Relaxed crystal structures

Pt3RhO5 (P42/mmc), relaxed in r2SCAN:
{"group": "P4_2/mmc", "cell": {"a": 6.278, "c": 5.303}, "sites": [["Pt", "2a", 0, 0, 0], ["Pt", "4k", 0.2217, 0.5, 0.5], ["Rh", "2c", 0, 0.5, 0], ["O", "2f", 0.5, 0.5, 0.25], ["O", "8q", 0.1915, 0.2436, 0]]}

Pt3RhO5 (P42/m), relaxed in r2SCAN:
{"group": "P4_2/m", "cell": {"a": 6.36, "c": 5.531}, "sites": [["Pt", "2f", 0.5, 0.5, 0.25], ["Pt", "4j", 0.208, 0.8829, 0], ["Rh", "2c", 0, 0.5, 0], ["O", "2e", 0, 0, 0.25], ["O", "8k", 0.4078, 0.7982, 0.2509]]}

Pt3RhO5 (P2/m), relaxed in r2SCAN:
{"group": "P2/m", "cell": {"a": 6.146, "b": 3.087, "c": 11.344, "beta": 94.59}, "sites": [["Pt", "1a", 0, 0, 0], ["Pt", "1e", 0.5, 0.5, 0], ["Pt", "2m", 0.8054, 0, 0.2409], ["Pt", "2n", 0.3119, 0.5, 0.2362], ["Rh", "1f", 0, 0.5, 0.5], ["Rh", "1g", 0.5, 0, 0.5], ["O", "2m", 0.6952, 0, 0.061], ["O", "2m", 0.1107, 0, 0.174], ["O", "2m", 0.5028, 0, 0.3082], ["O", "2m", 0.9799, 0, 0.3897], ["O", "2n", 0.6949, 0.5, 0.513]]}

Pt3RhO5 (Pmm2), relaxed in r2SCAN:
{"group": "Pmm2", "cell": {"a": 5.592, "b": 29.035, "c": 5.559}, "sites": [["Pt", "2e", 0.2353, 0, 0.264], ["Pt", "2e", 0.2346, 0, 0.7447], ["Pt", "2h", 0.5, 0.0738, 0.0035], ["Rh", "2h", 0.5, 0.1634, 0.0047], ["Pt", "2h", 0.5, 0.2592, -0.0024], ["Rh", "2h", 0.5, 0.3566, -0.001], ["Pt", "2h", 0.5, 0.4515, 0.002], ["Rh", "2g", 0, 0.1156, 0.2575], ["Pt", "2g", 0, 0.1149, 0.7518], ["Pt", "4i", 0.2495, 0.2111, 0.5027], ["Pt", "2g", 0, 0.3078, 0.25], ["Rh", "2g", 0, 0.3081, 0.7485], ["Pt", "4i", 0.2491, 0.4031, 0.5021], ["Pt", "1b", 0, 0.5, 0.2527], ["Pt", "1b", 0, 0.5, 0.7521], ["O", "4i", 0.2492, 0.0674, 0.2533], ["O", "4i", 0.2571, 0.0681, 0.7456], ["O", "4i", 0.2503, 0.1626, 0.253], ["O", "4i", 0.2505, 0.1632, 0.7562], ["O", "4i", 0.2495, 0.2593, 0.249], ["O", "4i", 0.2479, 0.26, 0.7503], ["O", "4i", 0.2514, 0.3555, 0.2482], ["O", "4i", 0.2501, 0.355, 0.7534], ["O", "4i", 0.2499, 0.4518, 0.2528], ["O", "4i", 0.2492, 0.4516, 0.7523]]}

Pt3RhO5 (P-3m1), relaxed in r2SCAN:
{"group": "P-3m1", "cell": {"a": 3.09, "c": 26.683}, "sites": [["Pt", "1a", 0, 0, 0], ["O", "2c", 0, 0, 0.0746], ["Rh", "2d", "1/3", "2/3", 0.1119], ["O", "2d", "2/3", "1/3", 0.1494], ["Pt", "2d", "2/3", "1/3", 0.2236], ["O", "2d", "2/3", "1/3", 0.2993], ["Pt", "2c", 0, 0, 0.3381], ["O", "2d", "1/3", "2/3", 0.3742], ["O", "2d", "2/3", "1/3", 0.4642], ["Pt", "1b", 0, 0, 0.5]]}

Pt3RhO5 (P1), relaxed in r2SCAN:
{"group": "P1", "cell": {"a": 5.546, "b": 6.311, "c": 6.384, "alpha": 91.41, "beta": 90.41, "gamma": 90.44}, "sites": [["Pt", "1a", 0, 0, 0], ["Pt", "1a", 0.0014, 0.787, 0.3947], ["Pt", "1a", 0.2522, 0.4996, 0.0026], ["Pt", "1a", 0.5007, 0.4885, 0.5007], ["Pt", "1a", 0.503, 0.8807, 0.7078], ["Pt", "1a", 0.7488, 0.4903, 0.0009], ["Rh", "1a", 0.4938, 0.1153, 0.2964], ["Rh", "1a", 0.9976, 0.2007, 0.6177], ["O", "1a", 0.2413, 0.206, 0.105], ["O", "1a", 0.2435, 0.405, 0.7022], ["O", "1a", 0.2536, 0.9985, 0.5076], ["O", "1a", 0.2656, 0.8018, 0.921], ["O", "1a", 0.267, 0.6059, 0.2975], ["O", "1a", 0.7332, 0.1917, 0.0836], ["O", "1a", 0.7439, 0.992, 0.4996], ["O", "1a", 0.745, 0.3909, 0.704], ["O", "1a", 0.7564, 0.7895, 0.9042], ["O", "1a", 0.7667, 0.5667, 0.3058]]}

Pt3RhO5 (Pm), relaxed in r2SCAN:
{"group": "Pm", "cell": {"a": 10.185, "b": 5.56, "c": 8.021, "beta": 100.97}, "sites": [["Pt", "2c", 0.3, 0.2477, 0.7], ["Pt", "2c", 0.6937, 0.2503, 0.2972], ["Pt", "1a", -0.0036, 0, -0.0036], ["Pt", "1a", 0.2054, 0, 0.3098], ["Pt", "1a", 0.7896, 0, 0.6811], ["Rh", "1a", 0.3997, 0, 0.098], ["Pt", "1a", 0.593, 0, 0.9009], ["Rh", "1a", -0.003, 0, 0.4956], ["Pt", "1b", 0.0078, 0.5, 0.7394], ["Rh", "1b", 0.207, 0.5, 0.0405], ["Pt", "1b", 0.4015, 0.5, 0.3497], ["Rh", "1b", 0.5945, 0.5, 0.6515], ["Pt", "1b", 0.7865, 0.5, 0.9464], ["Pt", "1b", 0.9877, 0.5, 0.2514], ["O", "2c", 0.0986, 0.2503, 0.1501], ["O", "2c", 0.8956, 0.2521, 0.8395], ["O", "2c", 0.101, 0.2466, 0.6404], ["O", "2c", 0.8933, 0.2488, 0.3533], ["O", "2c", 0.3007, 0.2469, 0.948], ["O", "2c", 0.6959, 0.245, 0.05], ["O", "2c", 0.3023, 0.2528, 0.4533], ["O", "2c", 0.6893, 0.2527, 0.5429], ["O", "2c", 0.4976, 0.252, 0.7513], ["O", "2c", 0.4963, 0.2497, 0.2451]]}

Pt3RhO5 (P1), relaxed in r2SCAN:
{"group": "P1", "cell": {"a": 10.182, "b": 5.555, "c": 8.024, "alpha": 89.89, "beta": 100.97, "gamma": 90.02}, "sites": [["Pt", "1a", 0.3, 0.25, 0.7], ["Pt", "1a", 0.3013, 0.7527, 0.7005], ["Rh", "1a", 0.6953, 0.2505, 0.2952], ["Pt", "1a", 0.6956, 0.7508, 0.2956], ["Pt", "1a", 0.9962, 0, 0.995], ["Pt", "1a", 0.2073, 0.0013, 0.311], ["Pt", "1a", 0.787, 0.0019, 0.678], ["Rh", "1a", 0.4014, 0.0011, 0.1001], ["Pt", "1a", 0.5937, 0.0016, 0.8998], ["Rh", "1a", 0.9979, 0.0019, 0.4957], ["Pt", "1a", 0.0055, 0.5012, 0.7358], ["Pt", "1a", 0.2072, 0.5005, 0.0459], ["Pt", "1a", 0.4048, 0.5003, 0.3517], ["Rh", "1a", 0.5929, 0.4992, 0.6465], ["Pt", "1a", 0.7847, 0.5007, 0.9442], ["Pt", "1a", 0.9884, 0.4993, 0.2568], ["O", "1a", 0.0983, 0.2499, 0.1521], ["O", "1a", 0.0991, 0.7499, 0.1529], ["O", "1a", 0.8938, 0.2515, 0.8372], ["O", "1a", 0.894, 0.7498, 0.8369], ["O", "1a", 0.1008, 0.2474, 0.6417], ["O", "1a", 0.1017, 0.7543, 0.6398], ["O", "1a", 0.8931, 0.2462, 0.3521], ["O", "1a", 0.8946, 0.7515, 0.3563], ["O", "1a", 0.3038, 0.2481, 0.9491], ["O", "1a", 0.2999, 0.7583, 0.948], ["O", "1a", 0.6919, 0.2508, 0.0491], ["O", "1a", 0.7021, 0.7631, 0.0501], ["O", "1a", 0.2963, 0.2634, 0.4525], ["O", "1a", 0.3134, 0.7597, 0.4566], ["O", "1a", 0.6895, 0.257, 0.5381], ["O", "1a", 0.6856, 0.7511, 0.5392], ["O", "1a", 0.4971, 0.2493, 0.7463], ["O", "1a", 0.4984, 0.744, 0.7546], ["O", "1a", 0.4994, 0.2466, 0.2485], ["O", "1a", 0.4991, 0.745, 0.2399]]}

Pt4O5 (P42/m), relaxed in r2SCAN:
{"group": "P4_2/m", "cell": {"a": 6.381, "c": 5.555}, "sites": [["Pt", "2f", 0.5, 0.5, 0.25], ["Pt", "4j", 0.2101, 0.8867, 0], ["Pt", "2c", 0, 0.5, 0], ["O", "2e", 0, 0, 0.25], ["O", "8k", 0.4146, 0.7995, 0.2447]]}

Pt3RhO5 (P42/m), relaxed in r2SCAN+rVV10:
{"group": "P4_2/m", "cell": {"a": 6.337, "c": 5.521}, "sites": [["Pt", "2f", 0.5, 0.5, 0.25], ["Pt", "4j", 0.2082, 0.8835, 0], ["Rh", "2c", 0, 0.5, 0], ["O", "2e", 0, 0, 0.25], ["O", "8k", 0.408, 0.7985, 0.2509]]}

Pt3RhO5 (P2/m), relaxed in r2SCAN+rVV10:
{"group": "P2/m", "cell": {"a": 6.133, "b": 3.075, "c": 11.279, "beta": 94.19}, "sites": [["Pt", "1a", 0, 0, 0], ["Pt", "1e", 0.5, 0.5, 0], ["Pt", "2m", 0.8059, 0, 0.2411], ["Pt", "2n", 0.3123, 0.5, 0.2363], ["Rh", "1f", 0, 0.5, 0.5], ["Rh", "1g", 0.5, 0, 0.5], ["O", "2m", 0.6947, 0, 0.0613], ["O", "2m", 0.1116, 0, 0.1739], ["O", "2m", 0.503, 0, 0.3088], ["O", "2m", 0.9828, 0, 0.3892], ["O", "2n", 0.6946, 0.5, 0.5121]]}

Pt3RhO5 (Pm), relaxed in r2SCAN:
{"group": "Pm", "cell": {"a": 5.688, "b": 5.564, "c": 14.101, "beta": 90.23}, "sites": [["Pt", "2c", 0.5, 0.2483, 0.3045], ["Pt", "2c", 0.5043, 0.2473, 0.6948], ["Pt", "1a", 0.0025, 0, 0], ["Pt", "1a", 0.5023, 0, 0], ["Pt", "1a", -0.0007, 0, 0.2067], ["Rh", "1a", 0.0024, 0, 0.4005], ["Pt", "1a", 0.006, 0, 0.5965], ["Pt", "1a", 0.0045, 0, 0.7939], ["Rh", "1b", 0.2479, 0.5, 0.1124], ["Pt", "1b", 0.7516, 0.5, 0.1077], ["Pt", "1b", 0.2535, 0.5, 0.8918], ["Rh", "1b", 0.7558, 0.5, 0.8872], ["Rh", "1b", 0.2551, 0.5, 0.4987], ["Pt", "1b", 0.7519, 0.5, 0.4985], ["O", "2c", 0.2537, 0.2569, 0.0011], ["O", "2c", 0.7511, 0.2566, -0.0013], ["O", "2c", 0.2486, 0.2491, 0.2063], ["O", "2c", 0.7461, 0.2455, 0.2042], ["O", "2c", 0.2498, 0.2481, 0.4018], ["O", "2c", 0.7548, 0.2476, 0.4006], ["O", "2c", 0.2545, 0.2508, 0.5966], ["O", "2c", 0.7551, 0.2487, 0.5973], ["O", "2c", 0.2569, 0.2468, 0.7946], ["O", "2c", 0.7544, 0.2487, 0.7937]]}

Pt3RhO5 (Pnma), relaxed in r2SCAN:
{"group": "Pnma", "cell": {"a": 29.839, "b": 3.205, "c": 4.337}, "sites": [["Pt", "4c", 0.0169, 0.25, 0.1938], ["Pt", "4c", 0.1761, 0.25, 0.2901], ["Pt", "4c", 0.2908, 0.25, 0.181], ["Rh", "4c", 0.4037, 0.25, 0.2398], ["O", "4c", 0.0735, 0.25, 0.9693], ["O", "4c", 0.1189, 0.25, 0.5062], ["O", "4c", 0.2296, 0.25, 0.9929], ["O", "4c", 0.3448, 0.25, 0.4615], ["O", "4c", 0.4633, 0.25, 0.0171]]}

PtO (Pnma), relaxed in r2SCAN:
{"group": "Pnma", "cell": {"a": 6.783, "b": 3.361, "c": 4.262}, "sites": [["Pt", "4c", 0.9307, 0.25, 0.3056], ["O", "4c", 0.1645, 0.25, 0.0009]]}
